Relaxed structures from a DFT study of Ni on Mo's site in free-standing monolayer 2H-MoS2

They can include metastable forms and reference structures, such as a clean host or a free molecule. Learned potentials proposed many of the starting structures, and made any amorphous part.

A slab (Mo35NiS72, charge -2), relaxed in rev-vdW-DF2:
108
Lattice="19.0201 0 0 -9.5101 16.4719 0 0 0 19" pbc="T T F"
S 7.82 15.496 7.767
S 15.856 1.874 7.944
S 3.15 12.8 7.943
S 6.324 12.788 7.904
S 9.551 12.794 7.944
S 4.727 15.554 7.904
S 6.314 1.824 8.019
S 9.496 1.827 7.98
S 12.67 1.832 7.957
S -1.569 4.589 7.996
S 1.57 4.562 8.027
S 4.737 4.556 8.019
S 7.913 4.569 7.99
S 11.094 4.578 7.975
S 14.274 4.592 7.979
S -3.163 7.327 7.985
S -0.002 7.317 8.003
S 3.16 7.313 7.992
S 6.33 7.31 7.98
S 9.512 7.319 7.975
S 12.686 7.324 7.978
S -4.746 10.069 7.985
S -1.587 10.065 7.985
S 1.574 10.059 7.974
S 4.741 10.056 7.958
S 7.921 10.056 7.957
S 11.114 10.066 7.979
S -6.321 12.819 7.996
S -3.175 12.812 8.003
S -0.012 12.805 7.974
S 1.57 15.55 7.957
S -4.774 15.55 8.027
S -1.597 15.552 7.992
S 3.131 1.808 8.096
S -0.027 1.686 8.229
S -8.063 15.606 8.229
Mo 15.841 0.018 9.425
Mo 7.936 13.709 9.425
Mo 11.091 2.742 9.534
Mo 14.255 2.742 9.525
Mo 9.509 5.49 9.544
Mo 12.681 5.494 9.542
Mo 4.75 8.242 9.544
Mo 7.92 8.235 9.534
Mo 11.098 8.236 9.542
Mo 0 10.981 9.547
Mo 3.164 10.981 9.526
Mo 6.324 10.982 9.511
Mo 9.502 10.974 9.525
Mo 1.582 13.721 9.526
Mo 4.752 13.725 9.477
Mo 0.003 16.465 9.544
Mo 3.163 16.457 9.511
Mo 4.752 2.744 9.608
Mo 7.922 2.74 9.56
Mo 17.355 2.802 9.588
Mo -3.159 5.507 9.558
Mo -0.001 5.504 9.589
Mo 3.163 5.505 9.581
Mo 6.335 5.491 9.56
Mo -4.75 8.239 9.55
Mo -1.587 8.244 9.559
Mo 1.583 8.245 9.557
Mo -6.32 10.983 9.558
Mo -3.164 10.976 9.559
Mo 11.104 13.629 9.588
Mo -4.744 13.719 9.589
Mo -1.578 13.72 9.557
Mo -3.161 16.459 9.581
Mo 1.575 2.818 9.664
Mo -6.283 16.427 9.664
Ni 0.501 0.29 9.849
S 8.164 15.695 10.799
S 6.361 12.851 11.037
S 4.8 15.555 11.037
S 6.358 1.825 11.147
S 9.521 1.824 11.111
S 12.678 1.813 11.088
S 15.816 1.781 11.084
S 4.759 4.594 11.147
S 7.931 4.579 11.119
S 11.098 4.571 11.104
S 14.261 4.567 11.104
S -3.174 7.33 11.125
S -0.003 7.347 11.135
S 3.175 7.349 11.128
S 6.34 7.334 11.111
S 9.507 7.326 11.104
S 12.678 7.32 11.111
S -4.749 10.058 11.125
S -1.577 10.071 11.125
S 1.592 10.082 11.113
S 4.756 10.087 11.097
S 7.909 10.073 11.088
S 11.086 10.067 11.104
S -3.149 12.796 11.135
S 0.017 12.81 11.113
S 3.188 12.822 11.077
S 9.45 12.807 11.084
S -1.558 15.547 11.128
S 1.603 15.547 11.097
S 3.183 1.838 11.198
S -0.007 1.931 11.233
S -1.605 4.606 11.167
S 1.588 4.649 11.191
S -6.324 12.779 11.167
S -7.841 15.5 11.233
S -4.689 15.523 11.191
